Relaxed structures: Al3Sc(111) on Sn-ended Zr2SnC(0001) (211 MAX structure)

The metal film is strained to fit the substrate, and the learned potential PET-MAD placed it. DFT then relaxed the substrate's upper half and the film's two nearest planes, with the rest of the film rigid.

The substrate's slab alone (26 C, 26 Sn and 52 Zr atoms), relaxed in r2SCAN+rVV10:
104
Lattice="-3.3655 11.6585 0 -11.7793 2.9146 0 0 0 32.7535" pbc="T T F"
Zr -6.733 1.947 5.5
Zr -3.367 1.947 5.5
Zr -11.781 4.862 5.5
Zr -8.415 4.862 5.5
Zr -5.05 4.862 5.5
Zr -1.684 4.862 5.5
Zr -10.098 7.777 5.5
Zr -6.733 7.777 5.5
Zr -3.367 7.777 5.5
Zr -11.781 10.691 5.5
Zr -8.415 10.691 5.5
Zr -5.05 10.691 5.5
Zr -13.464 13.606 5.5
C -0.002 0.004 6.723
C -8.415 2.919 6.723
C -5.05 2.919 6.723
C -1.684 2.919 6.723
C -10.098 5.834 6.723
C -6.732 5.834 6.723
C -3.367 5.834 6.723
C -11.781 8.748 6.723
C -8.415 8.748 6.723
C -5.05 8.748 6.723
C -13.464 11.663 6.723
C -10.098 11.663 6.723
C -6.732 11.663 6.723
Zr -1.684 0.976 7.977
Zr -10.098 3.89 7.977
Zr -6.732 3.89 7.977
Zr -3.367 3.89 7.977
Zr -11.781 6.805 7.977
Zr -8.415 6.805 7.977
Zr -5.05 6.805 7.977
Zr -13.464 9.72 7.977
Zr -10.098 9.72 7.977
Zr -6.732 9.72 7.977
Zr -3.367 9.72 7.977
Zr -11.781 12.634 7.977
Zr -8.415 12.634 7.977
Sn -6.731 1.943 10.399
Sn -3.365 1.943 10.399
Sn -11.779 4.858 10.399
Sn -8.414 4.858 10.399
Sn -5.048 4.858 10.399
Sn -1.683 4.858 10.399
Sn -10.097 7.772 10.399
Sn -6.731 7.772 10.399
Sn -3.365 7.772 10.399
Sn -11.779 10.687 10.399
Sn -8.414 10.687 10.399
Sn -5.048 10.687 10.399
Sn -13.462 13.601 10.399
Zr -1.683 0.972 12.805
Zr -10.097 3.886 12.805
Zr -6.731 3.886 12.805
Zr -3.365 3.886 12.805
Zr -11.779 6.801 12.805
Zr -8.414 6.801 12.805
Zr -5.048 6.801 12.805
Zr -13.462 9.715 12.805
Zr -10.097 9.715 12.805
Zr -6.731 9.715 12.805
Zr -3.366 9.715 12.805
Zr -11.779 12.63 12.805
Zr -8.414 12.63 12.805
C 0 0 14.052
C -8.414 2.914 14.052
C -5.048 2.914 14.052
C -1.683 2.914 14.052
C -10.097 5.829 14.052
C -6.731 5.829 14.052
C -3.366 5.829 14.052
C -11.779 8.744 14.052
C -8.414 8.744 14.052
C -5.048 8.744 14.052
C -13.462 11.658 14.052
C -10.097 11.658 14.052
C -6.731 11.658 14.052
Zr -6.731 1.944 15.295
Zr -3.365 1.944 15.295
Zr -11.779 4.858 15.295
Zr -8.414 4.858 15.295
Zr -5.048 4.858 15.295
Zr -1.683 4.858 15.295
Zr -10.096 7.773 15.295
Zr -6.731 7.773 15.295
Zr -3.365 7.773 15.295
Zr -11.779 10.687 15.295
Zr -8.414 10.687 15.295
Zr -5.048 10.687 15.295
Zr -13.462 13.602 15.295
Sn -1.683 0.97 17.868
Sn -10.097 3.885 17.868
Sn -6.731 3.885 17.868
Sn -3.366 3.885 17.868
Sn -11.78 6.799 17.868
Sn -8.414 6.799 17.868
Sn -5.049 6.799 17.868
Sn -13.462 9.714 17.868
Sn -10.097 9.714 17.868
Sn -6.731 9.714 17.868
Sn -3.366 9.714 17.868
Sn -11.78 12.629 17.868
Sn -8.414 12.629 17.868

The strained film alone (48 Al and 16 Sc atoms), relaxed in r2SCAN+rVV10:
64
Lattice="-3.3655 11.6585 0 -11.7793 2.9146 0 0 0 32.7535" pbc="T T F"
Al -1.883 2.891 20.129
Al -4.957 3.652 20.129
Al -7.773 4.348 20.129
Al -10.847 5.109 20.129
Al -5.761 6.437 20.129
Al -11.65 7.895 20.129
Al -3.566 8.72 20.129
Al -6.64 9.482 20.129
Al -9.455 10.177 20.129
Al -12.53 10.939 20.129
Al -7.443 12.267 20.129
Al -13.333 13.724 20.129
Sc -2.797 5.783 20.243
Sc -8.687 7.24 20.243
Sc -4.48 11.612 20.243
Sc -10.37 13.069 20.243
Al -0.681 1.706 22.501
Sc -3.639 2.384 22.506
Al -6.571 3.163 22.501
Sc -9.529 3.841 22.506
Al -1.496 4.531 22.501
Al -4.532 5.283 22.501
Al -7.386 5.989 22.501
Al -10.422 6.74 22.501
Al -2.364 7.535 22.501
Sc -5.322 8.213 22.506
Al -8.254 8.992 22.501
Sc -11.211 9.67 22.506
Al -3.179 10.361 22.501
Al -6.215 11.112 22.501
Al -9.069 11.818 22.501
Al -12.105 12.569 22.501
Al -2.377 1.169 24.856
Al -5.322 1.897 24.856
Al -8.266 2.626 24.856
Al -11.211 3.355 24.856
Al -3.218 4.083 24.856
Sc -6.163 4.812 24.856
Al -9.108 5.541 24.856
Sc -12.053 6.269 24.856
Al -4.06 6.998 24.856
Al -7.004 7.727 24.856
Al -9.949 8.455 24.856
Al -12.894 9.184 24.856
Al -4.901 9.912 24.856
Sc -7.846 10.641 24.856
Al -10.791 11.37 24.856
Sc -13.735 12.098 24.856
Al -1.956 2.869 27.211
Al -4.901 3.598 27.211
Al -7.846 4.326 27.211
Al -10.791 5.055 27.211
Sc -2.797 5.783 27.211
Al -5.742 6.512 27.211
Sc -8.687 7.241 27.211
Al -11.632 7.969 27.211
Al -3.639 8.698 27.211
Al -6.584 9.427 27.211
Al -9.528 10.155 27.211
Al -12.473 10.884 27.211
Sc -4.48 11.613 27.211
Al -7.425 12.341 27.211
Sc -10.37 13.07 27.211
Al -13.315 13.799 27.211
